Relaxed structures: Fm-3m ZrO2(110) on R-3 MnTiO3(01-12)

3 cells of ZrO2(110) on 2 of MnTiO3(01-12), with [001] along [2-1-10]; the film is strained by +3.2% and +0.6% in the plane and −1.7% along its normal. The learned potential PET-MAD placed the film on the substrate, for up to three pairs of terminations. DFT then relaxed up to 6 Å on each side of the interface, with the rest of the substrate held and the rest of the film rigid, and the same atoms of each slab alone.

The interface (20 Mn, 126 O, 20 Ti and 33 Zr atoms), relaxed in r2SCAN+rVV10:
199
Lattice="5.113 0 0 0 11.1252 0 0 0 50.4" pbc="T T F"
O 4.367 4.11 6.848
O 4.367 9.672 6.848
O 3.488 1.232 6.94
O 3.488 6.794 6.94
Mn 2.685 3.129 7.254
Mn 2.685 8.692 7.254
Ti 4.895 0.194 7.354
Ti 4.895 5.756 7.354
O 1.069 1.783 7.801
O 1.069 7.345 7.801
O 1.59 4.75 7.937
O 1.59 10.312 7.937
Ti 2.424 0.683 8.653
Mn 0.052 3.321 8.674
Ti 2.424 6.245 8.653
Mn 0.052 8.883 8.674
O 3.269 2.635 9.147
O 4.234 5.508 9.059
O 3.269 8.197 9.147
O 4.234 11.07 9.059
O 1.831 0.795 10.417
O 1.831 6.357 10.417
O 0.869 3.552 10.537
O 0.869 9.114 10.537
Ti 2.561 2.758 10.838
Ti 2.561 8.321 10.838
Mn 5.109 5.547 10.873
Mn 5.109 11.11 10.873
O 3.556 4.17 11.525
O 3.556 9.733 11.525
O 4.114 1.631 11.641
O 4.114 7.194 11.641
Mn 2.557 0.214 12.395
Ti 0 3.06 12.354
Mn 2.557 5.777 12.395
Ti 0 8.623 12.354
O 1.679 2.257 12.64
O 1.679 7.819 12.64
O 0.68 4.977 12.812
O 0.68 10.539 12.812
O 4.433 3.175 14.107
O 4.433 8.738 14.107
O 3.433 0.332 14.279
O 3.433 5.895 14.279
Mn 2.557 2.375 14.524
Mn 2.557 7.938 14.524
Ti 0 5.092 14.565
Ti 0 10.654 14.565
O 0.999 0.958 15.278
O 0.999 6.52 15.278
O 1.557 3.981 15.394
O 1.557 9.544 15.394
Mn 0 2.564 16.148
Ti 2.557 5.41 16.107
Mn 0 8.126 16.148
Ti 2.557 10.972 16.107
O 4.236 4.606 16.393
O 4.236 10.169 16.393
O 3.237 1.764 16.565
O 3.237 7.326 16.565
O 1.876 5.525 17.86
O 1.876 11.087 17.86
O 0.877 2.682 18.032
O 0.877 8.245 18.032
Ti 2.557 1.879 18.318
Mn 0 4.725 18.277
Ti 2.557 7.441 18.318
Mn 0 10.287 18.277
O 3.549 3.302 19.024
O 3.546 8.874 18.973
O 4.117 0.773 19.131
O 4.11 6.324 19.097
Ti 0.009 7.75 19.763
Ti 0.007 2.179 19.851
Mn 2.546 4.897 19.895
Mn 2.537 10.466 19.865
O 1.669 6.939 20.114
O 1.676 1.402 20.163
O 0.66 4.104 20.326
O 0.667 9.685 20.284
O 4.358 7.872 21.435
O 4.416 2.303 21.613
O 3.398 10.57 21.7
O 3.434 5.047 21.76
Ti 5.054 4.16 22.049
Mn 2.551 7.098 21.968
Ti 5.064 9.822 22.025
Mn 2.563 1.487 22.112
O 0.968 5.632 22.735
O 0.993 0.048 22.843
O 1.464 8.624 22.796
O 1.511 3.131 22.947
Mn 5.062 7.236 23.211
Ti 2.442 4.701 23.647
Ti 2.524 9.998 23.601
Mn 0.087 1.726 23.683
O 4.145 9.067 23.674
O 4.089 3.752 23.934
O 3.404 0.602 24.022
O 3.271 6.613 23.995
O 2.061 4.684 25.405
O 2.266 9.762 25.44
O 0.042 1.868 25.743
Zr 3.805 7.584 25.807
Zr 3.74 0.174 26.024
Zr 3.888 3.698 26.03
O 4.687 5.713 26.107
O 4.762 9.383 26.137
O 2.702 1.99 26.272
O 2.282 7.452 27.039
Zr 1.218 1.876 27.585
Zr 1.094 5.62 27.588
Zr 1.103 9.345 27.569
O 0.013 0.18 27.688
O 0.127 3.668 27.662
O 2.519 11.034 27.705
O 2.679 4.111 27.767
O 5.026 7.525 27.763
O 2.249 5.989 29.349
O 2.405 9.162 29.347
Zr 3.794 0.077 29.43
O 2.404 1.944 29.363
Zr 3.813 3.704 29.43
O 4.866 5.564 29.375
O 4.967 9.431 29.408
O 4.915 1.922 29.491
Zr 3.792 7.489 29.465
O 2.522 0.094 31.172
O 5.105 0.094 31.172
Zr 1.257 1.949 31.172
O 2.522 3.802 31.172
O 5.105 3.802 31.172
Zr 1.257 5.658 31.172
O 2.522 7.511 31.172
O 5.105 7.51 31.172
Zr 1.257 9.366 31.172
Zr 3.814 0.095 32.937
O 2.549 1.948 32.937
O 5.079 1.948 32.937
Zr 3.814 3.804 32.937
O 2.549 5.656 32.937
O 5.079 5.657 32.937
Zr 3.814 7.512 32.937
O 2.549 9.365 32.937
O 5.079 9.365 32.937
O 2.522 0.094 34.702
O 5.105 0.094 34.702
Zr 1.257 1.949 34.702
O 2.522 3.802 34.702
O 5.105 3.802 34.702
Zr 1.257 5.658 34.702
O 2.522 7.511 34.702
O 5.105 7.51 34.702
Zr 1.257 9.366 34.702
Zr 3.814 0.095 36.467
O 2.549 1.948 36.467
O 5.079 1.948 36.467
Zr 3.814 3.804 36.467
O 2.549 5.656 36.467
O 5.079 5.657 36.467
Zr 3.814 7.512 36.467
O 2.549 9.365 36.467
O 5.079 9.365 36.467
O 2.522 0.094 38.233
O 5.105 0.094 38.232
Zr 1.257 1.949 38.232
O 2.522 3.802 38.233
O 5.105 3.802 38.232
Zr 1.257 5.658 38.232
O 2.522 7.511 38.233
O 5.105 7.51 38.232
Zr 1.257 9.366 38.232
Zr 3.839 0.101 39.902
O 2.864 1.95 39.946
Zr 3.839 3.809 39.902
O 2.864 5.658 39.946
Zr 3.839 7.517 39.902
O 2.864 9.367 39.946
O 0.272 1.941 40.05
O 0.272 5.65 40.05
O 0.272 9.358 40.05
O 2.236 0.092 41.822
O 4.836 0.088 41.791
O 2.236 3.8 41.822
O 4.836 3.797 41.791
O 2.236 7.509 41.822
O 4.836 7.505 41.791
Zr 1.086 1.946 42.033
Zr 1.086 5.654 42.033
Zr 1.086 9.363 42.033
Zr 3.602 0.092 43.335
Zr 3.602 3.8 43.335
Zr 3.602 7.509 43.335
O 2.52 1.946 43.62
O 4.939 1.944 43.601
O 2.52 5.654 43.62
O 4.939 5.652 43.601
O 2.52 9.363 43.62
O 4.939 9.361 43.601

The strained slab of Fm-3m ZrO2(110) alone (66 O and 33 Zr atoms), relaxed in r2SCAN+rVV10:
99
Lattice="5.113 0 0 0 11.1252 0 0 0 32" pbc="T T F"
O 2.513 1.88 7.143
O 0.063 5.262 7.074
O 2.418 9.424 7.097
O 4.861 9.403 7.136
O 4.957 1.973 7.186
O 2.698 5.776 7.197
Zr 3.584 0.129 7.416
Zr 3.782 3.775 7.405
Zr 3.502 7.668 7.395
Zr 1.162 5.609 8.711
Zr 1.023 9.391 8.713
Zr 1.141 1.954 8.769
O 4.834 7.447 8.845
O 4.862 0.103 8.944
O 2.335 3.798 8.896
O 2.268 0.064 8.986
O 4.93 3.754 9.038
O 2.226 7.602 8.968
O 0.203 1.895 10.714
O 2.783 1.96 10.75
O 0.224 5.683 10.68
O 2.801 5.654 10.743
O 0.232 9.316 10.66
Zr 3.798 0.106 10.816
Zr 3.8 3.815 10.814
Zr 3.819 7.507 10.795
O 2.848 9.367 10.849
O 2.491 0.088 12.496
O 5.074 0.087 12.495
Zr 1.226 1.943 12.495
O 2.491 3.796 12.496
O 5.074 3.796 12.495
Zr 1.226 5.652 12.495
O 2.491 7.505 12.496
O 5.074 7.504 12.495
Zr 1.226 9.36 12.495
Zr 3.783 0.089 14.261
O 2.517 1.942 14.26
O 5.047 1.942 14.261
Zr 3.783 3.797 14.261
O 2.517 5.65 14.26
O 5.047 5.65 14.261
Zr 3.783 7.506 14.261
O 2.517 9.358 14.26
O 5.047 9.359 14.261
O 2.491 0.088 16.026
O 5.074 0.087 16.025
Zr 1.226 1.943 16.026
O 2.491 3.796 16.026
O 5.074 3.796 16.025
Zr 1.226 5.652 16.026
O 2.491 7.505 16.026
O 5.074 7.504 16.025
Zr 1.226 9.36 16.026
Zr 3.783 0.089 17.791
O 2.517 1.942 17.79
O 5.047 1.942 17.791
Zr 3.783 3.797 17.791
O 2.517 5.65 17.79
O 5.047 5.65 17.791
Zr 3.783 7.506 17.791
O 2.517 9.358 17.79
O 5.047 9.359 17.791
O 2.491 0.088 19.556
O 5.074 0.087 19.555
Zr 1.226 1.943 19.556
O 2.491 3.796 19.556
O 5.074 3.796 19.555
Zr 1.226 5.652 19.556
O 2.491 7.505 19.556
O 5.074 7.504 19.555
Zr 1.226 9.36 19.556
Zr 3.808 0.095 21.226
Zr 3.808 3.803 21.226
Zr 3.808 7.511 21.226
O 2.833 1.944 21.269
O 2.833 5.652 21.269
O 2.833 9.361 21.269
O 0.24 1.935 21.373
O 0.24 5.644 21.373
O 0.24 9.352 21.373
O 2.204 0.086 23.145
O 4.804 0.082 23.114
O 2.204 3.794 23.145
O 4.804 3.791 23.114
O 2.204 7.503 23.145
O 4.804 7.499 23.114
Zr 1.055 1.939 23.356
Zr 1.055 5.648 23.356
Zr 1.055 9.356 23.356
Zr 3.57 0.086 24.658
Zr 3.57 3.794 24.658
Zr 3.57 7.503 24.658
O 2.489 1.94 24.943
O 4.908 1.938 24.924
O 2.489 5.648 24.943
O 4.908 5.646 24.924
O 2.489 9.357 24.943
O 4.908 9.354 24.924
